Relaxed crystal structures

Sr2Ca(BO3)2 (C2/m), relaxed in r2SCAN:
{"group": "C2/m", "cell": {"a": 9.281, "b": 5.286, "c": 6.437, "beta": 119.07}, "sites": [["Sr", "4i", 0.2048, 0, 0.683], ["Ca", "2a", 0, 0, 0], ["B", "4i", 0.4512, 0, 0.2524], ["O", "4i", 0.2827, 0, 0.151], ["O", "8j", 0.0386, 0.2752, 0.2983]]}

Li2Ca4O5 (P-3m1), relaxed in r2SCAN:
{"group": "P-3m1", "cell": {"a": 3.37, "c": 13.725}, "sites": [["Li", "2d", "1/3", "2/3", 0.9547], ["Ca", "2c", 0, 0, 0.1965], ["Ca", "2d", "1/3", "2/3", 0.3988], ["O", "2d", "1/3", "2/3", 0.0959], ["O", "2d", "1/3", "2/3", 0.7024], ["O", "1b", 0, 0, 0.5]]}

NaCa2YO4 (I4/mmm), relaxed in r2SCAN:
{"group": "I4/mmm", "cell": {"a": 4.706, "c": 9.802}, "sites": [["Y", "2a", 0, 0, 0], ["Na", "2b", 0, 0, 0.5], ["Ca", "4d", 0, 0.5, 0.25], ["O", "4c", 0, 0.5, 0], ["O", "4e", 0, 0, 0.2288]]}

Li2Ca4O5 (P-3m1), relaxed in r2SCAN:
{"group": "P-3m1", "cell": {"a": 3.37, "c": 27.422}, "sites": [["Li", "2d", "1/3", "2/3", 0.9762], ["Li", "2c", 0, 0, 0.0702], ["Ca", "2d", "1/3", "2/3", 0.1456], ["Ca", "2d", "1/3", "2/3", 0.7532], ["Ca", "2c", 0, 0, 0.3481], ["Ca", "2d", "1/3", "2/3", 0.4494], ["O", "1a", 0, 0, 0], ["O", "2d", "1/3", "2/3", 0.9048], ["O", "2c", 0, 0, 0.1962], ["O", "2d", "1/3", "2/3", 0.2974], ["O", "2d", "1/3", "2/3", 0.6013], ["O", "1b", 0, 0, 0.5]]}

Li2Ca4O5 (P-3m1), relaxed in r2SCAN:
{"group": "P-3m1", "cell": {"a": 3.37, "c": 41.121}, "sites": [["Li", "2d", "1/3", "2/3", 0.9842], ["Li", "2c", 0, 0, 0.0473], ["Li", "2d", "1/3", "2/3", 0.0783], ["Ca", "2d", "1/3", "2/3", 0.8715], ["Ca", "2c", 0, 0, 0.1961], ["Ca", "2d", "1/3", "2/3", 0.2636], ["Ca", "2d", "1/3", "2/3", 0.6689], ["Ca", "2c", 0, 0, 0.3987], ["Ca", "2d", "1/3", "2/3", 0.4662], ["O", "2d", "1/3", "2/3", 0.0314], ["O", "2c", 0, 0, 0.0949], ["O", "2d", "1/3", "2/3", 0.1623], ["O", "2d", "1/3", "2/3", 0.7702], ["O", "2c", 0, 0, 0.2974], ["O", "2d", "1/3", "2/3", 0.3649], ["O", "2d", "1/3", "2/3", 0.5675], ["O", "1b", 0, 0, 0.5]]}
